Relaxed structures: amorphous Ga52Al26Zn16In6 oxide

A learned potential made each cell by melting and quenching, and DFT then relaxed it at 0 K.

A cell of the glass, with its volume free (Al11Ga21In2O58Zn7), relaxed in r2SCAN+rVV10:
99
Lattice="10.5799 0 0 0 10.5799 0 0 0 10.5799" pbc="T T T"
Zn 6.374 2.066 0.13
Al 5.049 6.472 0.12
O 9.65 6.231 0.171
Ga 10.149 1.434 0.433
O 5.122 8.293 0.49
O 4.531 1.654 0.581
Zn 2.998 4.391 0.604
O 6.764 6.241 0.722
Al 8.315 7.168 0.778
O 1.305 1.429 0.939
Zn 7.791 10.08 0.984
Ga 10.148 4.728 1.134
Ga 7.086 4.48 1.201
Ga 2.023 6.903 1.232
O 1.277 5.226 1.407
O 3.764 6.284 1.424
O 3.458 10.055 1.573
O 9.209 0.592 1.789
Al 4.705 0.751 2.029
O 6.259 3.055 1.957
O 6.143 10.274 2.11
O 8.654 4.761 2.23
O 2.957 3.384 2.309
O 1.225 8.208 2.323
Ga 5.185 8.681 2.309
Ga 1.557 2.167 2.547
O 8.521 7.686 2.479
Ga 2.284 9.543 2.978
Zn 9.122 1.508 3.426
O 0.068 2.814 3.435
O 5.857 7.32 3.385
Zn 10.268 7.587 3.381
O 4.652 1.477 3.643
O 2.034 0.637 3.731
Ga 6.096 2.791 3.84
Al 3.292 4.257 3.782
O 3.809 8.78 3.752
O 7.948 3.062 4.037
O 10.496 5.644 3.991
Al 7.516 7.507 3.975
Al 8.936 4.674 4.06
O 2.863 5.939 4.216
O 5.007 4.303 4.323
Ga 4.283 7.145 4.449
Al 3.251 1.445 4.774
O 7.837 8.935 4.844
O 2.576 3.079 4.912
O 7.893 6.004 4.855
O 0.6 7.992 5.15
Ga 1.22 6.219 5.186
Zn 0.49 3.121 5.287
O 8.972 1.037 5.354
O 6.365 2.311 5.74
O 9.205 4.073 5.798
Al 8.17 2.57 5.924
Al 8.443 10.044 5.962
Ga 5.139 4.767 6.109
O 5.014 6.647 6.055
O 3.666 0.725 6.285
O 1.627 5.465 6.784
Ga 8.183 5.564 6.755
Ga 0.693 8.681 6.912
In 5.621 0.842 6.975
O 2.586 8.158 7.023
O 0.747 2.765 7.101
O 5.013 9.316 7.063
O 9.549 9.497 7.223
O 1.517 10.357 7.201
O 6.578 4.643 7.261
Al 3.266 9.794 7.262
O 7.375 10.467 7.338
O 3.994 4.258 7.476
O 7.59 7.299 7.528
Ga 5.769 7.713 7.462
O 8.407 2.426 7.788
Ga 2.135 3.858 7.763
Ga 0.982 1.245 8.108
O 9.147 5.092 8.28
In 2.839 6.608 8.323
O 0.037 7.539 8.27
Ga 8.91 8.216 8.514
Ga 8.467 0.721 8.553
O 5.316 2.097 8.663
Ga 5.517 4.006 8.749
O 2.313 2.287 8.938
O 4.858 6.914 8.892
Al 8.698 3.626 9.069
Zn 0.144 5.832 9.104
O 3.543 10.269 9.059
O 10.206 0.732 9.263
O 1.908 4.99 9.318
Ga 3.774 1.47 9.549
O 7.168 3.791 9.966
O 7.646 0.822 10.16
O 2.305 7.808 10.177
O 4.721 4.685 10.268
O 8.282 8.558 10.251
O 9.769 3.278 10.503
Ga 3.557 9.116 10.479

A cell of the glass, with its volume free (Al10Ga21In3O57Zn6), relaxed in r2SCAN+rVV10:
97
Lattice="10.6121 0 0 0 10.6121 0 0 0 10.6121" pbc="T T T"
O 10.336 4.679 0.038
O 7.854 3.349 0.101
O 6.065 7.035 0.174
O 5.264 10.163 0.271
O 1.857 2.627 0.455
Zn 3.859 8.895 0.608
O 3.397 5.19 0.767
Al 3.324 3.442 1.064
Al 9.271 10.518 1.069
Ga 7.548 7.674 1.207
O 2.561 10.286 1.194
Ga 4.926 6.113 1.314
O 1.235 6.751 1.437
O 7.683 9.525 1.507
O 8.558 6.043 1.611
Ga 7.717 2.588 1.722
O 6.236 1.589 1.775
O 9.243 1.498 1.914
Zn 10.483 5.389 1.946
O 4.013 7.537 2.174
O 10.228 9.516 2.217
Al 6.521 10.607 2.363
O 5.796 4.97 2.517
Ga 1.365 10.138 2.534
Al 2.364 7.151 2.742
O 3.487 3.223 2.811
O 0.431 3.81 2.76
O 6.819 7.32 2.997
O 8.046 3.748 3.117
Ga 10.273 2.247 3.256
O 5.193 9.896 3.272
Ga 7.609 5.57 3.367
O 1.67 8.582 3.515
O 1.135 1.037 3.578
Ga 4.995 3.777 3.697
O 7.541 0.396 3.817
Ga 5.402 8.164 3.85
Zn 1.939 3.906 3.891
O 2.172 5.862 3.924
In 10.222 8.233 3.868
O 9.354 6.447 4.28
Zn 7.646 2.364 4.527
Zn 5.008 0.684 4.695
O 5.743 2.451 4.705
O 9.483 2.357 4.905
O 3.86 7.842 4.877
Al 1.871 1.257 5.216
O 4.652 4.97 5.185
Ga 7.658 9.878 5.201
O 3.224 0.134 5.253
Ga 3.271 6.139 5.331
O 7.402 5.24 5.421
O 9.401 9.37 5.411
O 6.501 8.388 5.473
O 1.8 2.971 5.55
Al 2.94 9.091 5.816
Ga 8.952 6.028 6.095
O 1.309 8.624 6.189
O 6.3 0.099 6.325
O 0.736 0.735 6.426
Ga 5.938 5.054 6.546
Al 0.072 9.774 6.582
In 10.443 2.713 6.695
O 10.373 4.956 6.776
Al 5.803 9.105 6.959
O 2.736 6.26 7.077
Zn 6.828 1.757 7.199
O 4.07 8.901 7.229
O 8.711 1.645 7.509
O 5.954 3.486 7.451
O 8.536 7.128 7.528
O 5.571 6.518 7.748
Ga 1.084 5.726 7.781
Ga 3.89 7.289 8.168
O 9.954 9.688 8.164
O 6.552 8.819 8.528
O 0.229 2.378 8.792
Ga 9.695 7.976 8.781
Ga 9.643 0.848 8.947
Al 7.025 7.039 8.917
O 6.055 1.22 8.966
O 0.651 7.051 9.01
O 2.979 0.598 9.159
O 1.871 4.758 9.179
O 7.384 5.298 9.185
In 6.229 3.464 9.474
Ga 6.74 10.22 9.744
Al 0.827 3.529 9.937
O 3.303 7.512 9.87
Ga 4.499 1.068 9.978
O 8.419 7.66 10.068
O 8.329 0.312 10.17
Ga 1.969 6.278 10.395
O 0.064 0.237 10.528
Ga 1.775 0.772 10.472
O 4.55 2.846 10.562
Ga 8.566 5.064 10.561

A cell of the glass, with its volume free (Al11Ga21In2O58Zn7), relaxed in r2SCAN+rVV10:
99
Lattice="10.5871 0 0 0 10.5871 0 0 0 10.5871" pbc="T T T"
Zn 2.069 0.594 0.092
Ga 10.496 3.095 0.489
O 6.127 3.427 0.697
O 1.494 3.955 0.72
O 0.269 1.16 0.814
O 0.498 7.892 0.941
O 3.464 10.085 0.894
Ga 7.278 1.926 1.079
Ga 9.828 6.648 1.098
O 7.94 6.882 1.126
O 8.888 3.037 1.346
Ga 3.025 4.762 1.391
In 6.913 8.626 1.666
O 7.46 0.15 1.815
O 4.718 5.579 1.767
Al 5.556 3.997 2.318
O 3.871 3.272 2.368
O 10.19 5.441 2.448
Al 0.536 0.832 2.547
O 4.979 8.459 2.493
O 2.363 6.11 2.573
Ga 3.549 9.734 2.725
O 1.535 10.013 2.758
O 6.681 2.584 2.866
In 8.5 4.324 3.035
Ga 4.084 6.851 2.998
O 8.432 8.724 3.233
O 1.34 2.192 3.339
O 6.606 5.076 3.308
Al 8.205 10.466 3.406
Al 0.892 6.014 3.511
O 9.733 0.697 3.597
Al 3.088 2.333 3.6
O 3.758 0.671 3.892
O 3.047 8.361 4.112
O 0.246 7.551 4.225
Ga 1.31 9.022 4.291
Zn 6.889 2.101 4.685
Zn 10.369 2.192 4.725
O 8.583 5.953 4.729
O 4.677 6.413 4.723
O 7.173 0.108 4.799
O 8.735 3.253 4.824
Ga 6.543 6.135 4.816
Ga 8.856 7.805 4.806
O 1.139 5.199 5.008
O 3.395 3.161 5.118
O 6.987 7.899 5.461
Ga 3.459 0.11 5.679
O 1.673 10.117 5.75
Ga 3.903 7.66 5.878
Ga 1.912 3.939 6.012
O 4.719 9.387 6.016
Al 6.504 9.536 5.956
O 5.937 2.354 6.241
Ga 8.58 4.595 6.218
Zn 0.518 6.868 6.279
O 9.694 8.551 6.335
O 0.671 2.599 6.358
O 6.746 5.166 6.42
Al 4.335 2.932 6.675
O 2.327 7.323 6.813
O 3.515 1.323 7.036
O 9.979 5.453 7.104
Zn 0.716 10.159 7.375
O 3.063 4.084 7.473
O 4.724 6.865 7.536
O 8.477 3.262 7.575
O 7.204 9.772 7.551
Al 6.33 6.241 7.722
Ga 10.071 2.408 7.772
O 9.826 0.619 7.988
Zn 6.972 2.195 7.978
Ga 8.813 8.63 8.014
O 7.74 7.117 8.331
Ga 3.084 6.476 8.391
O 5.097 2.75 8.518
O 10.516 7.667 8.647
Al 4.034 1.322 8.713
Al 10.417 5.882 8.718
O 1.528 5.603 8.954
O 4.768 10.414 9.098
O 0.263 3.184 9.237
O 6.352 5.313 9.237
O 1.207 10.018 9.334
Ga 2.124 3.797 9.376
Ga 6.811 10.091 9.372
O 2.817 2.037 9.701
O 3.065 7.892 9.697
O 7.265 1.286 9.814
O 8.568 9.341 9.777
Zn 9.872 0.126 9.926
Ga 5.23 4.02 9.857
Ga 1.202 8.257 9.904
Ga 7.707 6.269 10.006
O 3.617 4.822 10.068
O 9.452 5.531 10.148
Al 4.261 9.121 10.21
O 5.969 8.671 10.394

A cell of the glass, with its volume free (Al11Ga22In3O60Zn6), relaxed in r2SCAN+rVV10:
102
Lattice="10.5604 0 0 0 10.5604 0 0 0 10.5604" pbc="T T T"
Ga 0.183 2.941 0.226
O 5.318 0.054 0.323
O 0.422 4.739 0.335
O 9.488 7.335 0.297
O 7.566 5.585 0.433
Al 4.125 4.047 0.598
O 6.903 2.171 0.892
Zn 4.016 7.065 0.943
Ga 8.563 1.446 0.962
O 1.503 1.827 1.143
O 2.063 6.998 1.195
Ga 7.212 4.019 1.337
Ga 9.392 9.009 1.373
O 0.686 9.435 1.392
O 9.235 3.123 1.583
Al 8.747 6.305 1.64
O 5.405 3.97 1.775
O 2.894 4.308 1.844
Ga 1.35 5.407 1.785
Ga 4.667 10.328 1.984
O 8.986 0.156 2.16
O 3.909 1.382 2.354
Ga 1.846 8.439 2.407
O 8.441 7.88 2.532
O 3.626 8.878 2.469
O 10.274 5.787 2.669
O 4.531 6.46 2.812
Al 2.256 1.89 2.858
O 7.886 4.981 2.909
Zn 5.141 2.634 3.248
O 5.9 9.483 3.167
O 0.68 2.871 3.371
Ga 9.482 3.93 3.366
Al 3.706 4.983 3.396
Al 4.947 7.974 3.646
O 1.704 0.412 3.792
In 10.147 0.958 3.751
O 1.033 7.983 3.943
O 2.03 5.418 4.012
O 6.358 1.485 4.175
O 2.999 2.975 4.2
O 8.753 2.454 4.257
Zn 6.551 5.408 4.328
Al 8.142 8.034 4.262
O 4.976 4.334 4.472
Al 0.271 6.423 4.469
Al 6.615 10.373 4.482
O 6.532 7.367 4.607
Al 1.387 3.848 4.721
O 8.332 9.794 4.749
O 10.317 4.669 4.993
O 9.17 6.954 5.104
O 4.168 8.068 5.207
Ga 7.323 2.479 5.465
Zn 2.43 7.612 5.478
Ga 1.886 0.245 5.691
O 0.079 0.729 5.791
Ga 3.745 2.944 6.019
O 7.346 4.316 5.991
O 6.074 9.912 6.071
O 0.899 6.734 6.202
O 1.809 3.328 6.342
O 3.407 1.06 6.415
Ga 9.087 10.534 6.416
O 5.592 2.397 6.526
In 9.033 5.467 6.634
O 1.763 9.224 6.719
In 5.547 7.883 6.846
O 8.179 1.5 6.89
Ga 5.191 0.582 7.14
O 4.154 4.309 7.333
Al 0.343 7.975 7.31
Ga 6.017 4.233 7.451
O 9.581 9.176 7.46
O 6.38 6.075 7.77
O 3.644 7.266 7.785
Ga 0.975 3.727 7.901
O 9.667 3.866 7.865
O 9.607 6.82 8.165
O 4.514 9.603 8.172
Ga 2.829 8.911 8.279
Ga 8.447 2.557 8.427
Ga 3.394 5.591 8.438
O 1.612 5.309 8.556
O 6.302 0.601 8.707
O 6.984 8.504 8.696
O 6.803 3.315 8.924
O 1.158 8.138 8.981
Ga 8.747 8.31 9.017
O 1.289 2.511 9.225
Al 5.707 9.477 9.551
O 2.294 10.366 9.597
Zn 0.305 6.274 9.699
Zn 6.311 6.489 9.728
O 9.356 1.883 9.896
Ga 5.816 1.788 9.998
O 4.286 5.416 10.092
Ga 0.707 9.585 10.106
O 9.382 9.751 10.121
Ga 2.542 1.539 10.158
O 4.093 2.562 10.153
O 5.28 7.988 10.481

A cell of the glass, with its volume free (Al10Ga22In2O58Zn7), relaxed in r2SCAN+rVV10:
99
Lattice="10.5574 0 0 0 10.5574 0 0 0 10.5574" pbc="T T T"
O 7.555 8.281 0.202
O 5.491 6.518 0.327
O 8.329 0.373 0.403
O 6.688 2.374 0.38
Ga 10.278 10.431 0.658
Al 8.475 2.195 0.816
O 8.759 6.114 0.782
Al 9.531 4.558 0.893
O 2.843 5.835 0.947
O 0.647 4.855 1.091
O 3.217 8.84 1.111
Ga 5.545 1.223 1.242
O 10.208 1.684 1.219
Ga 4.033 7.206 1.232
Ga 7.117 6.754 1.322
O 6.049 9.97 1.324
O 1.39 10.514 1.653
O 9.515 9.127 1.823
Al 7.809 9.704 1.811
O 8.689 3.505 2.064
O 0.947 7.506 2.279
Al 1.926 8.998 2.311
Al 0.892 1.509 2.432
Ga 1.637 5.723 2.358
O 2.123 2.669 2.508
O 6.667 5.296 2.481
O 4.859 1.642 2.849
O 7.574 7.996 2.847
Ga 9.732 7.697 3.045
O 4.305 7.153 3.057
O 7.733 0.443 3.172
Al 3.557 2.678 3.395
Ga 8.052 4.499 3.47
Ga 5.265 5.691 3.587
O 9.431 5.81 3.563
O 4.089 4.331 3.788
Zn 5.86 0.334 3.918
O 0.052 0.895 3.894
O 2.383 9.26 3.985
O 1.753 5.553 4.166
Ga 8.859 1.503 4.303
Ga 6.868 8.011 4.576
O 5.42 9.112 4.576
O 10.027 8.434 4.696
O 7.929 3.177 4.751
O 0.082 3.322 4.83
Ga 0.09 5.14 4.871
Ga 3.744 8.37 4.912
O 3.199 2.127 5.048
O 6.476 6.205 4.971
In 0.824 9.992 5.245
Ga 3.193 5.041 5.388
O 5.933 1.102 5.651
Ga 1.418 2.582 5.838
O 3.792 6.719 5.809
O 8.777 1.124 6.137
Ga 4.763 2.367 6.102
O 7.789 8.57 6.08
O 4.906 4.195 6.275
O 10.233 6.247 6.262
Al 9.547 7.939 6.401
Zn 7.182 0.058 6.622
O 2.188 4.107 6.626
Ga 6.242 5.367 6.648
O 3.245 9.119 6.598
O 1.359 0.929 6.691
Ga 8.342 2.9 6.767
O 0.059 9.183 7.079
O 7.848 4.707 7.179
Zn 3.244 0.298 7.345
O 10.029 3.547 7.508
Zn 3.539 7.577 7.728
O 4.224 1.903 7.819
Ga 9.601 5.402 7.806
Zn 7.023 7.94 7.85
O 5.716 6.542 8.009
O 7.172 2.056 8.117
O 8.813 7.226 8.057
Zn 3.194 3.624 8.257
Al 0.594 10.267 8.354
O 7.051 9.81 8.469
O 10.194 1.078 8.937
Zn 8.297 0.703 8.99
O 3.135 6.097 8.998
O 2.215 10.45 8.98
Ga 0.081 2.854 9.126
Ga 5.659 2.346 9.212
O 4.907 4.033 9.264
O 0.197 5.922 9.278
Al 4.859 5.758 9.389
O 4.574 8.76 9.369
O 1.718 3.594 9.503
O 0.027 9.272 9.804
In 9.54 7.555 10.014
Al 1.716 5.305 10.088
Ga 6.171 9.329 10.072
O 9.174 3.412 10.15
Ga 3.428 9.995 10.197
O 4.564 0.96 10.261

A cell of the glass, with its volume free (Al11Ga22In3O60Zn6), relaxed in r2SCAN+rVV10:
102
Lattice="10.6682 0 0 0 10.6682 0 0 0 10.6682" pbc="T T T"
O 6.116 4.304 0
O 9.403 10.276 -0.001
O 5.946 7.075 0.275
O 4.99 1.702 0.399
O 3.246 4.449 0.474
Al 6.328 2.781 0.74
Ga 1.823 6.669 0.665
Ga 7.879 9.261 0.747
O 8.448 7.493 0.976
O 0.425 1.546 1.166
Ga 3.084 9.245 1.491
O 1.471 8.289 1.618
Ga 9.512 0.653 1.86
O 2.751 0.259 1.954
O 7.886 10.469 2.085
Zn 4.272 1.497 2.259
Ga 3.124 4.428 2.348
O 1.696 5.67 2.293
Zn 5.672 7.073 2.351
O 6.101 2.962 2.513
Al 8.649 6.595 2.523
Al 1.476 1.187 2.631
O 4.325 8.483 2.616
O 2.724 2.675 2.834
O 8.778 2.03 2.878
O 9.761 5.261 2.857
O 7.104 5.869 2.861
O 0.113 10.459 2.966
Ga 0.346 8.606 3.058
Zn 7.043 1.211 3.249
O 4.541 5.379 3.158
O 5.335 0.449 3.413
O 9.376 7.901 3.488
Ga 9.28 3.593 3.6
Ga 6.239 4.449 3.67
O 6.751 8.563 3.717
Al 0.737 5.209 3.788
Al 5.25 9.428 3.834
O 0.336 3.515 4.194
O 1.493 1.1 4.422
O 2.463 4.643 4.594
O 7.777 3.829 4.726
O 1.213 8.891 4.698
Al 8.108 8.55 4.845
Ga 2.165 2.751 4.903
Ga 3.925 5.783 5.042
Al 0.37 10.485 5.008
O 9.25 10.064 5.146
O 0.363 6.212 5.245
O 4.515 9.829 5.433
O 5.022 7.223 5.522
O 5.418 4.703 5.585
O 6.746 1.227 5.693
O 8.183 6.939 5.746
O 3.996 2.38 5.772
Ga 4.911 0.802 6.091
Al 7.577 2.773 6.106
Ga 1.531 7.81 6.183
Al 8.166 0.192 6.322
O 9.06 1.903 6.413
Al 9.718 6.574 6.431
O 7.223 9.296 6.355
O 2.747 6.345 6.519
Zn 6.514 6.346 6.597
O 1.43 2.891 6.694
Ga 4.381 8.474 6.702
O 0.646 0.188 6.755
Ga 4.862 3.553 6.973
In 1.382 4.892 6.988
O 10.656 7.856 7.239
Ga 0.03 1.844 7.256
O 2.685 8.777 7.25
O 6.624 3.179 7.514
O 9.946 5.2 7.507
Zn 2.258 10.517 7.825
O 4.237 0.582 7.926
O 8.169 0.079 8.115
O 5.407 8.376 8.219
Ga 7.185 9.107 8.253
O 3.863 4.145 8.396
O 6.48 5.874 8.508
O 8.467 7.892 8.917
O 10.338 1.785 9.096
Zn 7.332 3.972 9.148
O 1.175 4.382 9.097
In 10.446 8.644 9.209
Ga 10.29 5.317 9.364
O 1.192 10.091 9.492
Ga 8.667 1.005 9.587
Ga 2.637 3.504 9.696
Ga 4.156 0.756 9.781
O 2.457 1.697 9.792
In 4.728 5.547 9.878
Ga 7.611 6.608 10.045
Ga 5.002 8.438 10.046
O 8.676 5.06 10.102
O 0.395 6.827 10.145
O 6.614 9.576 10.111
Al 0.859 0.994 10.202
O 3.393 7.114 10.432
O 7.723 2.238 10.458
O 3.834 9.747 10.509
